Relaxed crystal structures

ZnFeSn2O6 (P1), relaxed in r2SCAN+U:
{"group": "P1", "cell": {"a": 5.286, "b": 5.332, "c": 5.591, "alpha": 91.9, "beta": 116.69, "gamma": 119.45}, "sites": [["Zn", "1a", 0, 0, 0], ["Fe", "1a", 0.4545, 0.7173, 0.178], ["Sn", "1a", 0.0334, 0.5077, 0.5463], ["Sn", "1a", 0.4326, 0.2067, 0.6451], ["O", "1a", 0.2331, 0.7969, 0.3568], ["O", "1a", 0.2346, 0.9176, 0.8388], ["O", "1a", 0.527, 0.6009, 0.8466], ["O", "1a", 0.5493, 0.4019, 0.3571], ["O", "1a", 0.9176, 0.3042, 0.8366], ["O", "1a", 0.9524, 0.122, 0.3519]]}

Zn3Fe3O8 (C2/m), relaxed in r2SCAN+U:
{"group": "C2/m", "cell": {"a": 10.39, "b": 5.895, "c": 5.929, "beta": 124.48}, "sites": [["Zn", "2d", 0, 0.5, 0.5], ["Zn", "4i", 0.124, 0, 0.8845], ["Fe", "2b", 0, 0.5, 0], ["Fe", "4f", 0.25, 0.25, 0.5], ["O", "4i", 0.2536, 0, 0.7365], ["O", "4i", 0.2576, 0, 0.2842], ["O", "8j", 0.489, 0.2287, 0.7561]]}

ZnFe3O6 (R3), relaxed in r2SCAN+U:
{"group": "R3", "cell": {"a": 5.046, "c": 27.301}, "sites": [["Fe", "3a", 0, 0, 0.074], ["Fe", "3a", 0, 0, 0.1782], ["Fe", "3a", 0, 0, 0.3239], ["Fe", "3a", 0, 0, 0.4295], ["Zn", "3a", 0, 0, 0.5714], ["Fe", "3a", 0, 0, 0.6776], ["Zn", "3a", 0, 0, 0.8221], ["Fe", "3a", 0, 0, 0.93], ["O", "9b", 0.6981, 0.9789, 0.1298], ["O", "9b", 0.301, -0.0072, 0.379], ["O", "9b", 0.685, -0.0076, 0.6286], ["O", "9b", 0.2972, 0.9646, 0.8766]]}

ZnFe3O6 (P1), relaxed in r2SCAN+U:
{"group": "P1", "cell": {"a": 10.798, "b": 5.403, "c": 5.407, "alpha": 55.66, "beta": 55.75, "gamma": 55.99}, "sites": [["Fe", "1a", 0.174, 0.348, 0.348], ["Zn", "1a", 0.0679, 0.13, 0.135], ["Zn", "1a", 0.3197, 0.6182, 0.6257], ["Fe", "1a", 0.4193, 0.8338, 0.8521], ["Fe", "1a", 0.5773, 0.1265, 0.153], ["Fe", "1a", 0.6776, 0.336, 0.3709], ["Fe", "1a", 0.8238, 0.6318, 0.6566], ["Fe", "1a", 0.9342, 0.8378, 0.8614], ["O", "1a", 0.2959, 0.9407, 0.2104], ["O", "1a", 0.1221, 0.5487, 0.9663], ["O", "1a", 0.9768, 0.2328, 0.5805], ["O", "1a", 0.2379, 0.0483, 0.7299], ["O", "1a", 0.3761, 0.4455, 0.0745], ["O", "1a", 0.0292, 0.7238, 0.4687], ["O", "1a", 0.7793, 0.9378, 0.2584], ["O", "1a", 0.6152, 0.5522, 0.9597], ["O", "1a", 0.4797, 0.1979, 0.5801], ["O", "1a", 0.7229, 0.0485, 0.7578], ["O", "1a", 0.8626, 0.45, 0.0707], ["O", "1a", 0.5325, 0.7277, 0.467]]}

Zn2FeO4 (C2/c), relaxed in r2SCAN+U:
{"group": "C2/c", "cell": {"a": 8.2, "b": 8.375, "c": 5.895, "beta": 132.85}, "sites": [["Zn", "4a", 0, 0, 0], ["Zn", "4e", 0, 0.3908, 0.25], ["Fe", "4c", 0.25, 0.25, 0], ["O", "8f", 0.0191, 0.2505, 0.9979], ["O", "8f", 0.2369, 0.0275, 0.9795]]}

ZnFe3O6 (R-3), relaxed in r2SCAN+U:
{"group": "R-3", "cell": {"a": 5.044, "c": 27.619}, "sites": [["Zn", "6c", 0, 0, 0.18], ["Fe", "6c", 0, 0, 0.0749], ["Fe", "6c", 0, 0, 0.3219], ["Fe", "6c", 0, 0, 0.4262], ["O", "18f", 0.0037, 0.3059, 0.6252], ["O", "18f", 0.0186, 0.3708, 0.7896]]}

ZnFe3O6 (R3), relaxed in r2SCAN:
{"group": "R3", "cell": {"a": 5.013, "c": 27.175}, "sites": [["Fe", "3a", 0, 0, 0.074], ["Fe", "3a", 0, 0, 0.1783], ["Fe", "3a", 0, 0, 0.3242], ["Fe", "3a", 0, 0, 0.431], ["Zn", "3a", 0, 0, 0.5712], ["Fe", "3a", 0, 0, 0.6787], ["Zn", "3a", 0, 0, 0.8224], ["Fe", "3a", 0, 0, 0.9307], ["O", "9b", 0.7009, 0.9808, 0.1302], ["O", "9b", 0.3032, -0.0072, 0.3789], ["O", "9b", 0.6827, -0.0081, 0.6285], ["O", "9b", 0.296, 0.9602, 0.8766]]}
